Relaxed point defects in Cu4Al4Si7Se18 (C2)

Each is one defect in a periodic cell, named by the atoms that it adds and removes. Nearby atoms may have rearranged, and its site needn't be the most stable one. Unless it was free, the lattice is the bulk crystal's, which may come from another functional.

One interstitial Al atom (Al9Cu8Se36Si14, charge -3), loosely relaxed in r2SCAN+rVV10:
67
Lattice="0 -10.6926 0 -10.9852 0 -0.0092 2.7306 0 -13.271" pbc="T T T"
Se -5.831 -8.191 -13.24
Se 0.116 -2.804 -13.198
Si -3.794 -6.971 -12.196
Si 1.372 -1.367 -11.951
Si -7.07 -9.428 -11.88
Si -1.349 -3.955 -11.883
Se -5.29 -5.552 -10.886
Se -0.002 -10.666 -10.72
Se -8.362 -7.923 -10.689
Se 0.021 -5.413 -10.693
Se -8.226 -2.722 -10.7
Se -2.782 -2.545 -10.732
Se -5.523 -0.054 -10.715
Se -2.602 -8.128 -10.513
Al -6.711 -6.754 -9.403
Cu -4.069 -4.117 -9.428
Cu 1.393 -9.396 -9.25
Cu 1.316 -3.995 -9.271
Al -1.29 -1.378 -9.277
Al -6.939 -1.305 -9.276
Cu -4.192 -9.383 -9.249
Al -1.398 -6.619 -9.19
Se -8.168 -5.381 -7.99
Se -5.446 -2.703 -7.985
Se -2.734 -0.037 -7.876
Se -5.449 -8.015 -7.785
Se 0.054 -8.008 -7.819
Se -2.798 -5.307 -7.776
Se 0.065 -2.648 -7.768
Se -8.299 -0.024 -7.771
Si -6.828 -4.028 -6.707
Si -1.364 -9.36 -6.627
Si -6.882 -9.344 -6.592
Si -1.372 -3.986 -6.567
Se -5.478 -10.691 -5.394
Se -8.286 -8.002 -5.381
Se -2.763 -8.027 -5.402
Se -5.471 -5.338 -5.401
Se 0.051 -5.336 -5.403
Se -8.227 -2.715 -5.446
Se -2.786 -2.653 -5.373
Se -0.002 -10.673 -5.335
Al -1.29 -6.76 -3.965
Al -6.945 -6.587 -3.967
Al -6.83 -1.414 -3.976
Cu -4.023 -9.415 -3.936
Cu -9.714 -9.274 -3.886
Cu -9.513 -4.051 -3.944
Cu -4.206 -3.962 -3.922
Al -1.457 -1.269 -3.909
Se -2.671 -5.295 -2.65
Se -8.236 -10.691 -2.629
Se -5.458 -7.954 -2.635
Se 0.008 -2.682 -2.613
Se 0.311 -7.612 -2.474
Se -8.465 -5.592 -2.451
Se -5.263 -2.378 -2.482
Se -3.098 -0.351 -2.484
Si -1.454 -9.283 -1.706
Si -6.877 -3.949 -1.549
Si -4.022 -6.607 -1.35
Si -9.602 -1.348 -1.336
Al -6.077 -9.27 -0.156
Si -0.131 -10.632 -0.075
Se -2.819 -8.099 -0.091
Se -8.317 -2.775 -0.065
Si -5.426 -5.2 -0.025

One interstitial Al atom (Al9Cu8Se36Si14, charge +2, atomic moments summing to 0.6 μB), relaxed in r2SCAN+rVV10:
67
Lattice="0 -10.6926 0 -10.9852 0 -0.0092 2.7306 0 -13.271" pbc="T T T"
Si -4.174 -6.773 -11.986
Si 1.383 -1.518 -11.998
Si -6.778 -9.421 -11.946
Si -1.394 -3.996 -11.941
Al -0.281 -8.279 -11.099
Se -8.189 -7.921 -10.889
Se -2.845 -2.574 -10.854
Se -5.5 -5.388 -10.75
Se -5.481 -0.2 -10.759
Se -0.104 -5.514 -10.685
Se -8.271 -2.823 -10.701
Se -0.023 -0.172 -10.728
Se -2.803 -8.066 -10.567
Cu 1.362 -9.263 -9.474
Cu -4.093 -4.006 -9.397
Cu -4.282 -9.512 -9.263
Al -6.794 -6.778 -9.275
Cu 1.285 -4.105 -9.283
Al -7.013 -1.327 -9.289
Al -1.426 -1.525 -9.245
Al -1.567 -6.56 -9.073
Se -5.542 -2.691 -7.977
Se -8.388 -10.642 -7.899
Se -0.047 -8.038 -7.901
Se -8.293 -5.468 -7.94
Se -2.809 -0.111 -7.913
Se -5.468 -8.086 -7.8
Se -0.014 -2.77 -7.813
Se -2.961 -5.277 -7.72
Si -1.416 -9.453 -6.674
Si -6.92 -4.06 -6.737
Si -6.939 -9.393 -6.608
Si -1.456 -4.015 -6.525
Se -8.365 -2.717 -5.575
Se -2.86 -8.099 -5.535
Se -5.496 -5.359 -5.503
Se 0.037 -0.071 -5.506
Se -8.327 -8.037 -5.387
Se -0.039 -5.43 -5.411
Se -5.543 -0.096 -5.432
Se -2.846 -2.627 -5.347
Al -1.487 -6.805 -4.073
Al -6.867 -6.661 -4.054
Al -6.995 -1.457 -4.076
Cu -4.113 -9.451 -4.032
Cu -9.729 -9.411 -3.985
Cu -9.572 -4.082 -4.044
Cu -4.289 -3.989 -3.978
Al -1.342 -1.319 -4.008
Se -2.801 -5.334 -2.69
Se -5.544 -8.122 -2.644
Se 0.017 -7.943 -2.574
Se -8.335 -5.492 -2.573
Se -0.046 -2.791 -2.635
Se -8.28 -0.037 -2.63
Se -5.541 -2.58 -2.531
Se -2.828 -0.115 -2.536
Si -1.344 -9.426 -1.491
Si -4.216 -6.667 -1.523
Si -6.979 -4.013 -1.45
Si -9.618 -1.457 -1.446
Se -2.656 -7.913 -0.223
Si -5.539 -5.332 -0.06
Se -8.412 -2.861 -0.076
Si -10.962 -0.047 -0.053
Se -8.003 -8.305 -0.026
Se -2.597 -2.94 -0.035

One interstitial Al atom (Al9Cu8Se36Si14, charge -2, atomic moments summing to 0.4 μB), relaxed in r2SCAN+rVV10:
67
Lattice="0 -10.6926 0 -10.9852 0 -0.0092 2.7306 0 -13.271" pbc="T T T"
Se -5.397 -8.129 -13.164
Se 0.132 -2.814 -13.192
Si -4.039 -6.644 -11.96
Si 1.389 -1.356 -11.953
Si -6.912 -9.399 -11.91
Si -1.358 -3.992 -11.915
Se -8.262 -7.888 -10.788
Se -2.762 -2.549 -10.753
Se 0.013 -10.669 -10.715
Se -2.728 -8.051 -10.682
Se 0.027 -5.428 -10.717
Se -5.478 -5.322 -10.743
Se -8.224 -2.716 -10.695
Se -5.476 -0.082 -10.707
Cu -4.188 -9.338 -9.285
Cu 1.457 -9.336 -9.344
Al -6.772 -6.737 -9.306
Al -1.435 -6.624 -9.265
Cu -4.041 -4.012 -9.345
Cu 1.304 -3.997 -9.284
Al -1.282 -1.386 -9.278
Al -6.944 -1.299 -9.271
Se 0.024 -8.001 -7.912
Se -8.218 -5.361 -7.928
Se -5.467 -2.662 -7.919
Se -2.734 -0.008 -7.908
Se -8.304 -10.673 -7.804
Se -5.436 -8.003 -7.772
Se -2.817 -5.339 -7.791
Se 0.054 -2.671 -7.761
Si -1.352 -9.35 -6.651
Si -6.846 -4.011 -6.662
Si -6.88 -9.346 -6.586
Si -1.381 -4.018 -6.572
Se -5.467 -10.688 -5.396
Se 0.023 -10.663 -5.363
Se -8.295 -8 -5.393
Se -2.738 -8.016 -5.401
Se 0.026 -5.353 -5.37
Se -5.491 -5.329 -5.358
Se -8.241 -2.678 -5.415
Se -2.782 -2.668 -5.375
Cu -4.009 -9.413 -3.954
Al -6.783 -1.431 -3.963
Cu -9.72 -9.252 -3.893
Al -1.308 -6.76 -3.914
Al -6.985 -6.591 -3.942
Cu -9.498 -4.064 -3.944
Cu -4.191 -3.959 -3.894
Al -1.422 -1.276 -3.941
Se -8.225 -10.674 -2.619
Se -5.491 -8.018 -2.632
Se -2.733 -5.345 -2.582
Se 0.028 -2.673 -2.615
Se -5.187 -2.321 -2.466
Se -3.023 -0.307 -2.486
Se 0.283 -7.661 -2.411
Se -8.545 -5.644 -2.444
Si -1.433 -9.306 -1.626
Si -6.902 -3.942 -1.641
Si -4.084 -6.692 -1.307
Si -9.601 -1.359 -1.314
Al -6.146 -10.036 -0.604
Se -2.853 -8.169 -0.059
Se -8.267 -2.746 -0.072
Si -0.068 -10.614 -0.036
Si -5.509 -5.22 -0.048

One interstitial Si atom (Al8Cu8Se36Si15, charge +2), relaxed in r2SCAN+rVV10:
67
Lattice="0 -10.6926 0 -10.9852 0 -0.0092 2.7306 0 -13.271" pbc="T T T"
Si -1.755 -9.774 -12.353
Si -4.173 -6.767 -11.983
Si 1.341 -1.409 -11.969
Si -6.811 -9.378 -11.912
Si -1.374 -3.969 -11.91
Se -8.236 -7.888 -10.878
Se 0.034 -5.441 -10.813
Se -2.808 -2.524 -10.822
Se -5.475 -0.158 -10.754
Se -0.009 -10.631 -10.663
Se -5.451 -5.394 -10.709
Se -8.332 -2.717 -10.666
Se -2.734 -8.109 -10.647
Cu 1.52 -9.254 -9.354
Cu -4.037 -3.985 -9.378
Cu -4.24 -9.447 -9.286
Al -6.813 -6.783 -9.282
Cu 1.242 -4.074 -9.275
Al -6.973 -1.295 -9.265
Al -1.345 -6.581 -9.233
Al -1.402 -1.454 -9.213
Se -5.501 -2.688 -7.977
Se 0.043 -8.009 -7.923
Se -8.267 -5.419 -7.948
Se -2.795 -0.05 -7.883
Se -8.345 -10.679 -7.825
Se -5.468 -8.067 -7.795
Se -2.822 -5.34 -7.845
Se 0.015 -2.71 -7.778
Si -1.375 -9.369 -6.693
Si -6.874 -4.049 -6.724
Si -6.908 -9.385 -6.573
Si -1.423 -4.038 -6.555
Se 0.046 -10.68 -5.473
Se -2.829 -8.036 -5.528
Se -5.43 -5.357 -5.505
Se -8.324 -2.722 -5.548
Se -8.296 -8.017 -5.352
Se -0.011 -5.418 -5.381
Se -5.507 -0.083 -5.398
Se -2.83 -2.68 -5.345
Al -6.976 -1.439 -4.052
Cu -4.066 -9.414 -4.036
Al -1.472 -6.768 -4.031
Al -6.818 -6.639 -4.049
Cu -9.549 -4.07 -4.016
Al -1.323 -1.321 -4.04
Cu -9.729 -9.347 -3.908
Cu -4.236 -4.035 -3.906
Se -5.509 -8.112 -2.628
Se -8.302 -5.491 -2.566
Se -0.038 -2.774 -2.634
Se -2.814 -0.114 -2.558
Se -8.276 -0.029 -2.599
Se -0.017 -7.895 -2.472
Se -2.75 -5.351 -2.55
Se -5.528 -2.583 -2.513
Si -1.384 -9.413 -1.45
Si -4.194 -6.698 -1.437
Si -6.972 -4.004 -1.425
Si -9.622 -1.452 -1.42
Se -8.022 -8.284 -0.015
Se -2.81 -8.101 -0.005
Si -5.531 -5.314 -0.027
Se -8.416 -2.861 -0.048
Se -2.709 -2.736 -0.015
Si -10.966 -0.017 -0.039

One interstitial Si atom (Al8Cu8Se36Si15, charge -2), loosely relaxed in r2SCAN+rVV10:
67
Lattice="0 -10.6926 0 -10.9852 0 -0.0092 2.7306 0 -13.271" pbc="T T T"
Si -2.783 -5.309 -13.256
Se -0.293 -8.246 -13.208
Se 0.152 -2.934 -13.106
Si 2.546 -0.219 -12.985
Si -4.193 -6.795 -12.033
Si -7.057 -9.436 -11.879
Si -1.384 -4.056 -11.839
Si 1.338 -1.614 -11.671
Se -5.521 -5.339 -10.787
Se -2.822 -2.582 -10.78
Se -2.763 -8.088 -10.712
Se -8.361 -7.909 -10.724
Se -0.012 -5.489 -10.652
Se -5.521 -0.091 -10.731
Se -0.015 -0.066 -10.624
Se -8.211 -2.887 -10.471
Cu -4.079 -4.067 -9.379
Cu -4.172 -9.411 -9.335
Cu 1.414 -9.381 -9.271
Al -6.794 -6.753 -9.345
Al -1.391 -1.41 -9.257
Al -1.517 -6.681 -9.247
Al -6.918 -1.309 -9.23
Cu 1.242 -4.149 -9.132
Se -5.381 -8.005 -7.871
Se -0.017 -8.017 -7.894
Se -8.21 -5.472 -7.866
Se -5.431 -2.694 -7.93
Se -2.799 -0.043 -7.882
Se -8.255 -10.664 -7.769
Se -2.837 -5.323 -7.789
Se 0.009 -2.643 -7.787
Si -1.386 -9.376 -6.672
Si -6.81 -4.068 -6.715
Si -6.763 -9.341 -6.637
Si -1.429 -3.944 -6.602
Se -5.374 -5.359 -5.474
Se -8.21 -2.713 -5.539
Se -5.35 -0.041 -5.484
Se 0.023 -10.663 -5.423
Se -2.805 -8.064 -5.435
Se -8.146 -7.987 -5.445
Se -0.011 -5.268 -5.441
Se -2.814 -2.629 -5.342
Al -1.388 -6.712 -4.097
Al -6.743 -1.47 -4.118
Cu -9.527 -9.334 -4.022
Al -6.778 -6.598 -3.997
Cu -9.543 -3.959 -4.006
Cu -4.075 -9.419 -3.92
Cu -4.105 -4.082 -3.907
Al -1.372 -1.256 -3.945
Se 0.553 -7.333 -2.966
Se -7.982 -0.007 -2.781
Se -5.529 -8.07 -2.581
Se 0.02 -2.629 -2.62
Se -2.663 -5.41 -2.534
Se -8.176 -5.306 -2.548
Se -5.348 -2.589 -2.523
Se -2.995 -0.283 -2.484
Si -10.518 -9.316 -1.787
Si -9.76 -0.976 -1.515
Si -4.116 -6.746 -1.342
Si -6.87 -3.841 -1.343
Si -1.653 -9.666 -1.121
Se -8.371 -2.572 -0.175
Se -8.515 -8.218 -0.082

One interstitial Si atom (Al8Cu8Se36Si15, charge -4), loosely relaxed in r2SCAN+rVV10:
67
Lattice="0 -10.6926 0 -10.9852 0 -0.0092 2.7306 0 -13.271" pbc="T T T"
Si 2.681 -0.027 -13.253
Se 0.178 -8.093 -13.248
Se 0.111 -2.727 -13.217
Se -5.25 -7.961 -13.148
Si -1.448 -3.926 -12.054
Si -6.848 -9.455 -12.006
Si -4.037 -6.353 -12.027
Si 1.342 -1.344 -11.926
Se -0.027 -5.385 -10.867
Se -8.182 -7.931 -10.819
Se -2.787 -2.512 -10.785
Se 0.01 -10.657 -10.657
Se -2.849 -7.891 -10.687
Se -8.25 -2.689 -10.68
Se -5.433 -0.12 -10.749
Se -5.53 -5.245 -10.649
Cu 1.544 -9.336 -9.358
Cu 1.29 -4.069 -9.353
Cu -4.224 -9.333 -9.321
Al -6.751 -6.788 -9.298
Al -1.385 -6.568 -9.327
Cu -4.033 -3.934 -9.321
Al -1.291 -1.41 -9.288
Al -6.917 -1.281 -9.298
Se 0.039 -7.994 -7.995
Se -8.238 -5.409 -7.952
Se -2.743 -0.001 -7.955
Se -5.491 -2.652 -7.894
Se -2.799 -5.332 -7.844
Se 0.06 -2.731 -7.809
Se -8.276 -0.002 -7.822
Se -5.446 -8.058 -7.742
Si -1.348 -9.337 -6.715
Si -6.881 -4.033 -6.668
Si -1.378 -4.038 -6.577
Si -6.838 -9.452 -6.512
Se -2.753 -8.033 -5.482
Se 0.035 -0.01 -5.487
Se -8.306 -8.066 -5.408
Se -0.021 -5.432 -5.383
Se -5.488 -5.327 -5.372
Se -8.248 -2.704 -5.423
Se -2.79 -2.715 -5.376
Se -5.596 -0.146 -5.25
Cu -4.031 -9.46 -4.094
Al -6.956 -6.661 -3.987
Cu -9.554 -4.115 -4.011
Al -1.376 -1.295 -4.015
Cu -9.611 -9.464 -3.926
Al -1.446 -6.743 -3.894
Cu -4.161 -4.049 -3.816
Al -6.862 -1.87 -3.557
Se -5.514 -8.124 -2.762
Se -0.044 -2.742 -2.665
Se 0.187 -7.892 -2.542
Se -8.477 -5.636 -2.523
Se -2.857 -5.534 -2.476
Se -4.825 -2.206 -2.486
Se -8.235 -0.126 -2.495
Se -2.753 -0.039 -2.532
Si -7.132 -3.727 -1.747
Si -1.286 -9.291 -1.417
Si -9.691 -1.445 -1.308
Si -4.461 -6.939 -1.002
Si -5.626 -5.001 -0.248
Si -5.656 -8.828 -0.033
Se -8.55 -2.928 -0.022

One interstitial Si atom (Al8Cu8Se36Si15, charge +1, atomic moments summing to 0.4 μB), relaxed in r2SCAN+rVV10:
67
Lattice="0 -10.6926 0 -10.9852 0 -0.0092 2.7306 0 -13.271" pbc="T T T"
Se -5.314 -8.275 -13.266
Si -2.802 -5.309 -13.261
Se 0.003 -2.729 -13.263
Si -8.226 -0.023 -13.276
Si -1.747 -9.765 -12.348
Si -4.147 -6.78 -12.029
Si 1.348 -1.398 -12.011
Si -6.831 -9.388 -11.949
Si -1.394 -3.976 -11.946
Se -8.238 -7.895 -10.879
Se 0.021 -5.432 -10.817
Se -2.816 -2.535 -10.822
Se -5.487 -0.149 -10.759
Se 0.005 -10.635 -10.666
Se -5.422 -5.419 -10.715
Se -8.339 -2.702 -10.674
Se -2.726 -8.107 -10.649
Cu 1.528 -9.252 -9.35
Cu -4.037 -3.988 -9.372
Cu -4.238 -9.447 -9.295
Al -6.806 -6.785 -9.31
Al -1.344 -6.583 -9.251
Cu 1.246 -4.072 -9.288
Al -6.977 -1.293 -9.285
Al -1.396 -1.457 -9.244
Se -8.26 -5.42 -7.961
Se -5.506 -2.685 -7.978
Se 0.041 -8.009 -7.919
Se -2.788 -0.055 -7.895
Se -8.345 -10.683 -7.826
Se -5.469 -8.067 -7.804
Se -2.821 -5.346 -7.847
Se 0.015 -2.71 -7.79
Si -1.377 -9.371 -6.7
Si -6.876 -4.049 -6.733
Si -6.907 -9.387 -6.583
Si -1.421 -4.039 -6.567
Se 0.042 -10.68 -5.47
Se -2.831 -8.04 -5.527
Se -5.434 -5.356 -5.505
Se -8.326 -2.726 -5.548
Se -8.289 -8.02 -5.351
Se -0.02 -5.411 -5.368
Se -5.517 -0.078 -5.384
Se -2.824 -2.684 -5.346
Cu -4.064 -9.411 -4.026
Al -1.482 -6.773 -4.02
Al -6.813 -6.64 -4.041
Cu -9.549 -4.064 -4.006
Al -6.984 -1.448 -4.041
Al -1.329 -1.316 -4.031
Cu -9.725 -9.35 -3.908
Cu -4.236 -4.036 -3.908
Se -5.499 -8.101 -2.624
Se -8.294 -5.483 -2.565
Se -0.033 -2.759 -2.63
Se -8.277 -0.031 -2.594
Se -0.025 -7.907 -2.47
Se -2.752 -5.347 -2.546
Se -5.533 -2.592 -2.51
Se -2.812 -0.108 -2.549
Si -1.372 -9.43 -1.414
Si -4.205 -6.677 -1.411
Si -6.967 -4.01 -1.393
Si -9.619 -1.445 -1.391
Se -2.804 -8.095 -0.006
Se -8.415 -2.863 -0.025

One interstitial Si atom (Al8Cu8Se36Si15, charge -1, atomic moments summing to 0.5 μB), loosely relaxed in r2SCAN+rVV10:
67
Lattice="0 -10.6926 0 -10.9852 0 -0.0092 2.7306 0 -13.271" pbc="T T T"
Se -0.472 -8.325 -13.194
Si -2.751 -5.359 -13.249
Se 0.183 -2.966 -13.172
Si 2.654 -0.128 -13.183
Si -6.965 -9.378 -11.923
Si -4.171 -6.75 -11.922
Si -1.331 -4.065 -11.851
Si 1.422 -1.587 -11.817
Se -8.335 -7.91 -10.765
Se -2.768 -2.573 -10.819
Se -5.489 -0.078 -10.762
Se 0.022 -5.501 -10.656
Se -5.523 -5.338 -10.704
Se 0.051 -0.057 -10.743
Se -2.788 -8.082 -10.64
Se -8.191 -2.876 -10.546
Cu -4.055 -4.003 -9.388
Cu -4.207 -9.422 -9.279
Cu 1.427 -9.384 -9.328
Al -6.815 -6.781 -9.293
Al -1.325 -1.373 -9.326
Al -6.914 -1.303 -9.274
Al -1.491 -6.656 -9.222
Cu 1.274 -4.12 -9.165
Se 0.005 -8.036 -7.913
Se -5.435 -2.66 -7.94
Se -2.759 -0.061 -7.908
Se -8.283 -10.691 -7.814
Se -5.429 -8.044 -7.806
Se -8.225 -5.453 -7.846
Se -2.835 -5.288 -7.804
Se 0.035 -2.606 -7.826
Si -1.366 -9.389 -6.68
Si -6.813 -4.037 -6.717
Si -6.833 -9.39 -6.607
Si -1.43 -3.893 -6.647
Se -2.816 -8.078 -5.483
Se -5.381 -5.333 -5.482
Se -0.033 -5.246 -5.51
Se -8.236 -2.685 -5.538
Se 0.045 -10.667 -5.394
Se -8.22 -8.074 -5.37
Se -5.437 -0.075 -5.413
Se -2.805 -2.625 -5.324
Al -1.463 -6.644 -4.162
Al -6.792 -6.621 -4.057
Cu -4.079 -9.424 -3.964
Cu -9.548 -3.979 -4.047
Al -6.848 -1.463 -4.031
Cu -4.134 -4.057 -3.883
Al -1.35 -1.268 -3.939
Cu -9.664 -9.37 -3.824
Se 0.527 -7.158 -3.058
Se -5.556 -8.091 -2.642
Se -8.15 -5.31 -2.584
Se 0.006 -2.722 -2.599
Se -8.153 -0.082 -2.576
Se -2.722 -5.438 -2.518
Se -5.359 -2.543 -2.486
Se -2.978 -0.265 -2.522
Si -10.605 -8.926 -1.662
Si -4.166 -6.811 -1.353
Si -6.79 -3.935 -1.372
Si -9.593 -1.409 -1.322
Si -1.707 -9.57 -1.174
Se -8.348 -8.079 -0.023
Se -8.286 -2.812 -0.026

One interstitial Si atom (Al8Cu8Se36Si15, charge -3, atomic moments summing to 0.4 μB), loosely relaxed in r2SCAN+rVV10:
67
Lattice="0 -10.6926 0 -10.9852 0 -0.0092 2.7306 0 -13.271" pbc="T T T"
Se 0.101 -8.101 -13.259
Se -5.309 -8.031 -13.198
Se 0.14 -2.736 -13.234
Si -4.082 -6.431 -12.031
Si -1.419 -3.905 -12.035
Si -6.835 -9.426 -11.944
Si 1.353 -1.335 -11.915
Se -8.191 -7.921 -10.804
Se -0.024 -5.384 -10.849
Se -2.778 -2.507 -10.776
Se -0.003 -10.656 -10.67
Se -2.847 -7.924 -10.696
Se -5.545 -5.275 -10.665
Se -8.244 -2.692 -10.682
Se -5.423 -0.113 -10.737
Cu 1.513 -9.34 -9.354
Cu -4.212 -9.334 -9.295
Al -6.759 -6.779 -9.258
Al -1.401 -6.573 -9.319
Cu 1.294 -4.059 -9.34
Cu -4.045 -3.958 -9.347
Al -1.286 -1.407 -9.267
Al -6.917 -1.293 -9.276
Se 0.036 -7.987 -7.991
Se -8.245 -5.398 -7.933
Se -5.479 -2.664 -7.904
Se -2.737 -0.002 -7.938
Se -2.808 -5.33 -7.842
Se 0.066 -2.726 -7.795
Se -8.285 -0.004 -7.822
Se -5.445 -8.06 -7.728
Si -1.34 -9.337 -6.705
Si -6.877 -4.03 -6.659
Si -1.38 -4.036 -6.575
Si -6.848 -9.454 -6.508
Se -2.751 -8.03 -5.486
Se 0.043 -0.004 -5.478
Se -8.312 -8.063 -5.41
Se -0.015 -5.427 -5.387
Se -5.483 -5.323 -5.369
Se -8.246 -2.706 -5.415
Se -2.788 -2.709 -5.375
Se -5.586 -0.154 -5.27
Cu -4.02 -9.476 -4.113
Al -6.961 -6.658 -3.995
Cu -9.551 -4.117 -3.999
Al -1.372 -1.293 -4.015
Cu -9.622 -9.444 -3.916
Al -1.442 -6.733 -3.909
Cu -4.164 -4.034 -3.82
Al -6.839 -1.851 -3.581
Se -5.51 -8.139 -2.782
Se -0.038 -2.738 -2.657
Se 0.185 -7.86 -2.532
Se -8.472 -5.642 -2.511
Se -2.866 -5.531 -2.487
Se -4.824 -2.201 -2.472
Se -8.223 -0.117 -2.518
Se -2.771 -0.058 -2.526
Si -7.115 -3.73 -1.753
Si -1.308 -9.27 -1.447
Si -9.672 -1.43 -1.326
Si -4.458 -6.922 -1.06
Si -5.625 -5.015 -0.23
Si -5.621 -8.855 -0.066
Si -0.029 -10.677 -0.002
Se -8.526 -2.902 -0.026

One interstitial Se atom (Al8Cu8Se37Si14, charge +2), loosely relaxed in r2SCAN+rVV10:
67
Lattice="0 -10.6926 0 -10.9852 0 -0.0092 2.7306 0 -13.271" pbc="T T T"
Si -8.184 -10.672 -13.271
Se -5.355 -8.18 -13.25
Se 0.042 -2.705 -13.231
Si -6.794 -9.322 -11.882
Si -4.184 -6.743 -11.888
Si -1.46 -3.998 -11.851
Si 1.476 -1.39 -11.853
Se -8.278 -7.883 -10.838
Se -0.002 -5.412 -10.779
Se -2.856 -2.515 -10.806
Se -2.765 -8.084 -10.681
Se -5.543 -5.333 -10.715
Se -5.476 -0.116 -10.721
Se -8.242 -2.796 -10.631
Se 0 -0.03 -10.644
Cu -4.098 -3.997 -9.368
Cu -4.219 -9.376 -9.28
Cu 1.474 -9.269 -9.337
Al -6.842 -6.744 -9.27
Al -1.489 -6.617 -9.28
Cu 1.242 -4.066 -9.241
Al -1.415 -1.465 -9.205
Al -6.945 -1.299 -9.244
Se -0.027 -8.003 -7.952
Se -8.297 -5.412 -7.897
Se -5.489 -2.667 -7.919
Se -2.818 -0.049 -7.883
Se -5.503 -8.051 -7.79
Se -2.862 -5.322 -7.827
Se 0.002 -2.7 -7.754
Se -8.379 -0.01 -7.83
Si -1.404 -9.373 -6.701
Si -6.894 -4.03 -6.706
Si -6.952 -9.361 -6.596
Si -1.439 -4.042 -6.568
Se -2.837 -8.009 -5.523
Se -5.454 -5.345 -5.494
Se -8.338 -2.703 -5.516
Se 0.03 -10.657 -5.44
Se -8.337 -7.997 -5.37
Se -0.031 -5.402 -5.368
Se -5.542 -0.053 -5.414
Se -2.83 -2.682 -5.323
Cu -4.162 -9.317 -4.064
Al -6.863 -6.617 -4.057
Al -1.481 -6.743 -4.011
Cu -9.6 -4.035 -3.993
Al -6.975 -1.42 -4.04
Al -1.286 -1.38 -4.046
Cu -9.714 -9.327 -3.9
Cu -4.245 -4.036 -3.902
Se -2.765 -10.638 -2.675
Se -8.252 -10.684 -2.594
Se -5.593 -8.091 -2.62
Se -8.318 -5.446 -2.563
Se -0.041 -2.745 -2.55
Se 0.038 -7.824 -2.484
Se -2.787 -5.357 -2.521
Se -5.511 -2.566 -2.509
Si -1.306 -9.3 -1.4
Si -4.226 -6.731 -1.413
Si -6.963 -3.986 -1.416
Si -9.575 -1.4 -1.386
Se -2.917 -8.217 -0.053
Si -5.57 -5.329 -0.007
Se -8.381 -2.822 -0.026
Se -3.489 -0.2 -0.025

One interstitial Se atom (Al8Cu8Se37Si14, charge -2), loosely relaxed in r2SCAN+rVV10:
67
Lattice="0 -10.6926 0 -10.9852 0 -0.0092 2.7306 0 -13.271" pbc="T T T"
Si 2.728 -10.679 -13.269
Se -2.776 -8.917 -13.274
Se -5.956 -7.83 -13.27
Si -2.755 -5.452 -13.265
Se 0.109 -2.881 -13.252
Si -3.929 -7.186 -12.099
Si -6.977 -9.243 -11.882
Si -1.371 -4.042 -11.9
Si 1.288 -1.378 -11.948
Se -5.47 -10.67 -10.818
Se -0.078 -10.653 -10.765
Se -2.782 -2.579 -10.803
Se -5.334 -5.552 -10.742
Se -0.004 -5.436 -10.661
Se -8.261 -2.68 -10.723
Se -8.353 -7.921 -10.591
Se -2.711 -8.044 -10.268
Cu -4.077 -4.069 -9.412
Al -6.933 -1.204 -9.371
Cu 1.341 -9.428 -9.282
Al -6.746 -6.715 -9.277
Cu 1.3 -3.984 -9.29
Al -1.319 -1.403 -9.302
Cu -4.248 -9.461 -9.157
Al -1.439 -6.526 -9.068
Se -5.478 -2.601 -8.078
Se -8.236 -5.331 -7.94
Se -2.744 -0.111 -7.856
Se 0.058 -7.998 -7.849
Se 0.056 -2.633 -7.782
Se -8.313 -0.034 -7.819
Se -5.478 -8.052 -7.724
Se -2.81 -5.177 -7.7
Si -6.869 -3.901 -6.789
Si -1.351 -9.374 -6.69
Si -6.912 -9.384 -6.584
Si -1.376 -3.9 -6.496
Se -5.427 -5.175 -5.591
Se -2.793 -8.048 -5.55
Se -8.311 -2.647 -5.504
Se 0.066 -0.019 -5.466
Se -8.313 -7.989 -5.435
Se -0.012 -5.34 -5.351
Se -5.515 -0.118 -5.416
Se -2.772 -2.596 -5.217
Al -6.798 -6.527 -4.225
Cu -4.016 -9.474 -4.103
Cu -9.582 -9.422 -3.981
Al -1.511 -6.709 -4.009
Cu -9.544 -4.015 -3.981
Al -6.942 -1.416 -3.978
Cu -4.158 -4.067 -3.871
Al -1.301 -1.211 -3.923
Se -5.538 -8.039 -3.002
Se 0.096 -7.915 -2.697
Se -8.225 -5.445 -2.619
Se 0.018 -2.69 -2.571
Se -8.177 -10.667 -2.511
Se -2.759 -10.679 -2.478
Se -2.906 -5.545 -2.533
Se -5.468 -2.589 -2.492
Si -1.27 -9.244 -1.411
Si -6.865 -4.05 -1.378
Si -9.548 -1.388 -1.329
Si -4.324 -7.185 -1.173
Se -2.321 -7.861 -0.006
Se -8.354 -2.891 -0.031
